Relaxed surfaces of InMoO3 (R3c)

Miller indices refer to the conventional cell with roughly a = 5.5 Å, c = 14.4 Å. A slab's termination, or an adsorbate's site, needn't be the most stable one. Unless it was free, the lattice is the bulk crystal's, which may come from another functional.

A (0001) slab (6 In, 6 Mo and 18 O atoms, net moment 16 μB), relaxed in r2SCAN+U with the first 10 atoms held:
30
Lattice="5.4849 0 0 -2.7424 4.7501 0 0 0 28.3094" pbc="T T F"
In 0 3.167 12.078
O 3.86 0.041 12.856
O 0.848 1.387 12.856
O 3.52 3.323 12.856
Mo 2.742 1.583 13.837
In 0 0 14.472
O 1.965 0.156 15.25
O 4.367 1.624 15.25
O 1.895 2.97 15.25
Mo 0 3.167 16.231
In 0 0 6.914
O 0.97 1.789 8.265
O -1.678 3.016 8.265
O 0.708 4.695 8.265
Mo 0 3.167 9.016
In 2.742 1.583 9.554
O -0.796 1.758 10.498
O 1.618 3.182 10.498
O -0.822 4.56 10.498
Mo 0 0 11.412
In 2.742 1.583 16.811
O 0.78 1.697 17.684
O -1.663 3.226 17.684
O 0.883 4.577 17.684
Mo 0 0 18.757
In 0 3.167 19.165
O -0.839 1.463 20.099
O 1.895 3.292 20.099
O -1.056 4.745 20.099
Mo 2.742 1.583 20.456

A (11-20) slab (8 In, 8 Mo and 24 O atoms, net moment 20 μB), relaxed in r2SCAN+U:
40
Lattice="5.7405 0 0 0.4998 7.9238 0 0 0 25.0425" pbc="T T F"
O 3.428 5.883 7.49
O 0.793 0.752 7.635
O 5.001 3.226 7.883
In 1.581 2.84 8.089
Mo 4.769 5.048 8.439
In 1.793 6.844 8.431
Mo 4.737 1.214 8.525
O 1.081 4.888 9.153
O 5.305 7.082 9.182
O 2.979 1.931 9.557
O 5.82 1.924 10.092
O 4.05 4.78 10.318
O 2.464 7.123 10.413
Mo 1.767 1.198 11.121
Mo 2.027 5.158 11.11
In 4.274 2.839 11.19
In 4.6 6.85 11.171
O 2.141 3.178 11.901
O 3.696 0.811 12.034
O 0.383 5.863 12.277
O 3.254 5.863 12.765
O 0.825 0.811 13.009
O 5.011 3.178 13.142
Mo 4.638 1.198 13.921
In 1.404 2.839 13.852
Mo 4.897 5.158 13.933
In 1.729 6.85 13.871
O 5.334 7.123 14.629
O 1.179 4.78 14.724
O 2.95 1.924 14.95
O 5.849 1.931 15.485
O 3.951 4.888 15.889
O 2.435 7.082 15.86
Mo 1.867 1.214 16.518
Mo 1.899 5.048 16.604
In 4.664 6.844 16.612
In 4.451 2.84 16.953
O 2.131 3.226 17.16
O 3.663 0.752 17.408
O 0.558 5.883 17.553

A (01-12) slab (12 In, 12 Mo and 36 O atoms, net moment 32 μB), relaxed in r2SCAN+U with the first 24 atoms held:
60
Lattice="5.7405 0 0 0 10.9698 0 0 0 26.4658" pbc="T T F"
O 2.438 0.777 11.252
O 5.308 1.965 11.252
O 2.438 6.262 11.252
O 5.308 7.45 11.252
O 1.37 3.59 12.866
O 4.241 4.637 12.866
O 1.37 9.075 12.866
O 4.241 10.122 12.866
Mo 2.297 0 13.244
Mo 5.167 2.742 13.244
Mo 2.297 5.485 13.244
Mo 5.167 8.227 13.244
O 0.628 1.118 13.989
O 3.498 1.625 13.989
O 0.628 6.602 13.989
O 3.498 7.11 13.989
In 4.823 0 14.915
In 1.953 2.742 14.915
In 4.823 5.485 14.915
In 1.953 8.227 14.915
O 5.558 3.52 15.214
O 2.688 4.708 15.214
O 5.558 9.005 15.214
O 2.688 10.192 15.214
O 4.738 8.791 7.445
O 1.868 10.409 7.442
O 3.802 0.916 9.026
O 1.049 1.709 9.04
O 3.919 6.515 9.037
O 0.932 7.31 9.023
Mo 4.892 8.226 8.997
Mo 2.021 10.967 8.995
Mo 4.902 2.635 9.347
Mo 2.032 5.592 9.347
O 3.247 9.334 9.927
O 0.379 9.862 9.928
O 3.283 3.899 9.984
O 0.411 4.327 9.983
In 1.75 2.716 10.888
In 4.62 5.513 10.89
In 1.645 8.259 10.88
In 4.516 10.934 10.878
O 4.407 0.894 16.801
O 1.537 1.849 16.801
O 4.433 6.382 16.785
O 1.562 7.33 16.786
Mo 5.359 2.754 17.142
Mo 2.488 10.958 17.14
Mo 2.523 5.446 17.216
Mo 5.393 8.268 17.215
O 3.789 3.872 17.971
O 0.812 4.345 18.02
O 3.683 9.368 18.021
O 0.918 9.84 17.971
In 5.031 5.631 18.769
In 2.159 8.082 18.77
In 5.083 0.051 19.004
In 2.214 2.692 19.006
O 3.014 6.227 19.153
O 0.144 7.486 19.154

A (11-23) slab (10 In, 10 Mo and 30 O atoms, net moment 28 μB), relaxed in r2SCAN+U with the first 14 atoms held:
50
Lattice="5.7405 0 0 2.6203 9.1316 0 0 0 26.1632" pbc="T T F"
O 4.241 0.388 11.026
Mo 2.297 0.988 11.734
In 4.573 6.924 12.049
O 2.438 7.494 12.656
O 0.628 1.672 12.891
Mo 5.167 3.459 12.924
O 1.37 4.386 12.951
O 3.498 2.129 13.111
In 4.823 0.263 13.239
O 5.308 8.565 13.172
O 4.241 5.33 13.406
Mo 2.297 5.93 14.114
In 1.953 2.734 14.429
O 5.558 3.305 15.036
In 7.151 6.564 6.999
O 3.091 1.06 8.232
O 5.108 6.747 8.16
O 0.54 1.578 8.35
Mo 2.079 2.8 8.36
O 3.849 3.806 8.409
O 2.286 7.889 8.494
In 4.23 8.693 8.491
O 6.779 4.46 8.684
Mo 4.893 5.2 9.278
In 4.641 1.887 9.555
O 2.464 2.596 10.346
O 3.271 5.853 10.508
Mo 7.792 7.641 10.513
O 3.982 8.585 10.63
O 6.091 6.258 10.744
O 5.292 3.627 10.797
In 1.675 4.491 10.862
O 6.399 6.639 15.301
Mo 5.199 8.414 15.279
O 4.48 0.245 15.368
In 4.843 5.203 15.51
O 3.543 7.081 15.453
O 2.721 4.37 15.584
O 1.576 1.123 15.731
Mo 5.389 1.812 16.603
In 7.814 7.78 16.779
O 5.605 8.226 17.51
Mo 2.541 4.132 17.633
O 4.436 5.172 17.614
O 3.648 2.375 17.668
O 0.152 0.21 17.948
In 2.106 1.019 17.873
O 0.979 2.898 17.886
O 7.435 6.101 18.114
Mo 5.551 6.446 18.426
